Relaxed structures: In0.5625Al0.125Ga0.3125As/In0.125Al0.875As0.5Sb0.5 on InP(001)

Each layer is strained to the substrate's lattice, and an alloy is one quasirandom cell.

A superlattice of the two layers (Al23As38Ga9In16Sb10), relaxed in r2SCAN:
96
Lattice="8.3226 0 0 0 8.3226 0 0 0 35.8035" pbc="T T T"
Ga 4.153 4.194 0.593
Ga 0.01 4.262 0.607
Ga 4.168 8.277 0.614
In 8.307 8.221 0.703
As 6.236 4.19 1.955
As 2.09 4.271 2.002
As 2.206 8.206 2.121
As 6.106 8.301 2.113
In 2.113 2.112 3.529
In 6.196 2.132 3.592
Ga 2.139 6.2 3.567
In 6.186 6.194 3.644
As 0.128 6.237 5.002
As 0.021 2.079 5.081
As 4.123 2.192 5.205
As 4.03 6.124 5.159
In 0.072 4.178 6.636
In 0.077 8.302 6.633
In 4.098 8.311 6.648
Al 4.1 4.165 6.654
As 6.142 4.176 8.009
As 6.254 8.318 8.123
As 2.194 4.166 8.229
As 2.082 0.004 8.344
In 6.208 2.123 9.648
In 6.205 6.21 9.649
Ga 2.113 2.121 9.668
Al 2.109 6.211 9.656
As 0.106 2.194 11.088
As 0.098 6.129 11.064
As 4.05 2.08 11.197
As 4.054 6.247 11.169
Ga 4.109 4.181 12.549
In 0.063 8.311 12.533
Ga 0.059 4.175 12.556
Ga 4.086 8.306 12.576
As 6.234 4.158 13.838
As 6.148 0.01 13.905
As 2.098 4.245 14.014
As 2.16 8.237 14.125
In 6.221 6.231 15.448
In 6.193 2.098 15.471
Ga 2.11 6.203 15.538
In 2.12 2.118 15.572
As 0.066 6.161 16.947
As 8.282 2.168 17.047
As 4.105 6.241 17.03
As 4.195 2.076 17.18
Al 4.238 4.207 18.438
Al 8.233 4.188 18.43
In 0.006 8.302 18.497
Al 4.164 8.274 18.483
As 6.23 4.212 19.906
Sb 2.08 4.189 19.952
As 2.196 8.287 19.975
As 6.136 8.29 19.968
Al 6.151 2.095 21.268
Al 2.198 1.969 21.377
Al 6.222 6.247 21.378
Al 2.098 6.348 21.487
As 4.199 2.058 22.796
Sb 8.312 2.055 22.818
As 4.194 6.274 22.831
As 8.289 6.3 22.809
Al 4.155 4.157 24.136
Al 4.247 0.013 24.248
Al 0.026 4.293 24.25
Al 8.225 8.226 24.365
As 6.2 0.037 25.745
Sb 6.209 4.11 25.754
Sb 2.139 4.214 25.839
Sb 2.112 8.285 25.856
Al 6.211 1.953 27.269
Al 2.093 2.094 27.405
In 6.131 6.333 27.409
Al 2.229 6.243 27.542
Sb 8.263 2.121 28.914
Sb 4.2 2.03 28.99
Sb 0.052 6.19 29.022
As 4.124 6.292 29.101
Al 4.263 4.25 30.458
Al 8.176 4.128 30.614
Al 4.154 8.235 30.626
In 0.008 0.029 30.732
Sb 2.12 4.153 32
As 6.158 4.179 32.047
As 2.219 8.29 32.169
As 6.104 8.299 32.155
Al 2.247 2.004 33.53
Al 6.075 2.098 33.46
Al 6.197 6.218 33.519
Al 2.107 6.278 33.591
Sb 8.315 2.138 34.884
As 8.297 6.178 34.867
As 4.17 2.073 35.047
As 4.172 6.235 34.975
